Relaxed crystal structures

GdHg8P15 (P3m1), relaxed in r2SCAN+rVV10:
{"group": "P3m1", "cell": {"a": 6.558, "c": 14.512}, "sites": [["Gd", "1c", "2/3", "1/3", 0.0924], ["P", "3d", 0.1655, 0.8345, 0.0291], ["P", "3d", 0.8271, 0.1729, 0.9516], ["P", "1b", "1/3", "2/3", 0.949], ["P", "1c", "2/3", "1/3", 0.4613], ["P", "3d", 0.1673, 0.8327, 0.4636], ["P", "1b", "1/3", "2/3", 0.5486], ["P", "3d", 0.8325, 0.1675, 0.5469], ["Hg", "1a", 0, 0, 0.2452], ["Hg", "3d", 0.4936, 0.5064, 0.2675], ["Hg", "1a", 0, 0, 0.7498], ["Hg", "3d", 0.501, 0.499, 0.75]]}

EuHg7P16 (P-6m2), relaxed in r2SCAN+rVV10:
{"group": "P-6m2", "cell": {"a": 6.58, "c": 13.778}, "sites": [["Eu", "1a", 0, 0, 0], ["Hg", "3j", 0.5036, 0.4964, 0], ["Hg", "1b", 0, 0, 0.5], ["Hg", "3k", 0.4977, 0.5023, 0.5], ["P", "2i", "2/3", "1/3", 0.2038], ["P", "6n", 0.1586, 0.8414, 0.1981], ["P", "2h", "1/3", "2/3", 0.2737], ["P", "6n", 0.8331, 0.1669, 0.2915]]}

EuHg4P12Te (P-6), relaxed in r2SCAN+rVV10:
{"group": "P-6", "cell": {"a": 5.709, "c": 14.09}, "sites": [["Eu", "1a", 0, 0, 0], ["Hg", "1b", 0, 0, 0.5], ["Hg", "1c", "1/3", "2/3", 0], ["Hg", "1d", "1/3", "2/3", 0.5], ["Hg", "1f", "2/3", "1/3", 0.5], ["P", "6l", 0.0031, 0.3281, 0.202], ["P", "6l", 0.3398, 0.3356, 0.2886], ["Te", "1e", "2/3", "1/3", 0]]}

EuHg7GaP15 (Cm), relaxed in r2SCAN+rVV10:
{"group": "Cm", "cell": {"a": 11.566, "b": 6.679, "c": 13.325, "beta": 89.34}, "sites": [["Eu", "2a", -0.025, 0, -0.002], ["Hg", "2a", 0.4913, 0, -0.0015], ["Hg", "4b", 0.2342, 0.2491, 0.0018], ["Hg", "2a", 0.0019, 0, 0.4979], ["Hg", "2a", 0.5016, 0, 0.4988], ["Hg", "4b", 0.2553, 0.2423, 0.4966], ["P", "2a", 0.6697, 0, 0.2046], ["Ga", "2a", 0.1661, 0, 0.1725], ["P", "4b", 0.9299, 0.246, 0.1967], ["P", "2a", 0.3361, 0, 0.2656], ["P", "2a", 0.84, 0, 0.2868], ["P", "4b", 0.0898, 0.2478, 0.2864], ["P", "2a", 0.6627, 0, 0.797], ["P", "2a", 0.1557, 0, 0.8047], ["P", "4b", 0.9175, 0.2381, 0.8026], ["P", "2a", 0.3309, 0, 0.7263], ["P", "2a", 0.8305, 0, 0.7078], ["P", "4b", 0.0824, 0.2486, 0.7065]]}

EuHg6P16Se (P1), relaxed in r2SCAN+rVV10:
{"group": "P1", "cell": {"a": 5.619, "b": 6.609, "c": 14.067, "alpha": 90.41, "beta": 90.31, "gamma": 89.9}, "sites": [["Eu", "1a", -0.0325, 0.0342, 0.0023], ["Se", "1a", 0.4655, 0.2158, 0.0237], ["Hg", "1a", -0.0352, 0.532, 0], ["Hg", "1a", 0.4627, 0.7049, 0.9991], ["Hg", "1a", 0.0044, 0.0002, 0.5021], ["Hg", "1a", -0.0016, 0.4949, 0.5009], ["Hg", "1a", 0.5021, 0.2551, 0.5022], ["Hg", "1a", 0.5103, 0.7511, 0.5008], ["P", "1a", 0.3156, -0.0105, 0.2], ["P", "1a", 0.3174, 0.5001, 0.1982], ["P", "1a", 0.8371, 0.2432, 0.1956], ["P", "1a", 0.8426, 0.7558, 0.2026], ["P", "1a", 0.6569, 0.0035, 0.2823], ["P", "1a", 0.6634, 0.4979, 0.2762], ["P", "1a", 0.1685, 0.2471, 0.2875], ["P", "1a", 0.1637, 0.7445, 0.2975], ["P", "1a", 0.3277, -0.0013, 0.7982], ["P", "1a", 0.3284, 0.5006, 0.8021], ["P", "1a", 0.8429, 0.2466, 0.8017], ["P", "1a", 0.8433, 0.7627, 0.7994], ["P", "1a", 0.6644, 0.0044, 0.713], ["P", "1a", 0.6702, 0.5021, 0.7219], ["P", "1a", 0.169, 0.2499, 0.7103], ["P", "1a", 0.1706, 0.7465, 0.7088]]}

GdHg8P15 (P1), relaxed in r2SCAN+rVV10:
{"group": "P1", "cell": {"a": 6.557, "b": 6.569, "c": 14.477, "alpha": 90.06, "beta": 90.06, "gamma": 120.24}, "sites": [["Gd", "1a", 0.6786, 0.4501, 0.103], ["P", "1a", 0.1423, 0.8151, 0.0193], ["P", "1a", 0.2084, 0.3395, 0.0366], ["P", "1a", 0.6841, 0.8462, 0.021], ["P", "1a", 0.8419, 0.2204, 0.9895], ["P", "1a", 0.8271, 0.6821, 0.9286], ["P", "1a", 0.3707, 0.1698, 0.9578], ["P", "1a", 0.3368, 0.6611, 0.9477], ["P", "1a", 0.6677, 0.3325, 0.4632], ["P", "1a", 0.1699, 0.8353, 0.4603], ["P", "1a", 0.1664, 0.3356, 0.4667], ["P", "1a", 0.6671, 0.8368, 0.4632], ["P", "1a", 0.3349, 0.6722, 0.5486], ["P", "1a", 0.8325, 0.1675, 0.5505], ["P", "1a", 0.8366, 0.6696, 0.5451], ["P", "1a", 0.3342, 0.1659, 0.5477], ["Hg", "1a", -0.0174, -0.0276, 0.241], ["Hg", "1a", 0.4726, 0.4923, 0.2884], ["Hg", "1a", 0.478, 0.977, 0.2326], ["Hg", "1a", -0.0004, 0.4706, 0.2675], ["Hg", "1a", -0.0002, 0.007, 0.7503], ["Hg", "1a", 0.494, 0.4953, 0.7405], ["Hg", "1a", 0.5022, 0.0051, 0.7539], ["Hg", "1a", -0.0019, 0.4951, 0.7479]]}

CrHg8P15 (P3m1), relaxed in r2SCAN:
{"group": "P3m1", "cell": {"a": 6.597, "c": 14.425}, "sites": [["Cr", "1c", "2/3", "1/3", 0.0718], ["P", "3d", 0.1655, 0.8345, 0.0363], ["P", "3d", 0.8248, 0.1752, 0.9618], ["P", "1b", "1/3", "2/3", 0.9548], ["P", "1c", "2/3", "1/3", 0.445], ["P", "3d", 0.1683, 0.8317, 0.447], ["P", "1b", "1/3", "2/3", 0.5335], ["P", "3d", 0.833, 0.167, 0.5299], ["Hg", "1a", 0, 0, 0.2389], ["Hg", "3d", 0.499, 0.501, 0.2312], ["Hg", "1a", 0, 0, 0.7462], ["Hg", "3d", 0.5006, 0.4994, 0.7424]]}

MnHg8P14S (Cm), relaxed in r2SCAN+rVV10:
{"group": "Cm", "cell": {"a": 11.443, "b": 6.602, "c": 13.755, "beta": 90.56}, "sites": [["Mn", "2a", 0.6567, 0, 0.0794], ["S", "2a", 0.8238, 0, 0.9721], ["P", "2a", 0.1639, 0, 0.0407], ["P", "4b", 0.9241, 0.2488, 0.0434], ["P", "4b", 0.5842, 0.2447, 0.9589], ["P", "2a", 0.3337, 0, 0.9586], ["P", "2a", 0.666, 0, 0.443], ["P", "2a", 0.1683, 0, 0.4466], ["P", "4b", 0.9149, 0.253, 0.4476], ["P", "2a", 0.3335, 0, 0.5389], ["P", "2a", 0.8324, 0, 0.5336], ["P", "4b", 0.5844, 0.2489, 0.5329], ["Hg", "2a", -0.0027, 0, 0.2462], ["Hg", "2a", 0.4928, 0, 0.2421], ["Hg", "4b", 0.746, 0.2507, 0.2383], ["Hg", "2a", 0.0019, 0, 0.7446], ["Hg", "2a", 0.5032, 0, 0.7467], ["Hg", "4b", 0.7523, 0.2477, 0.7473]]}
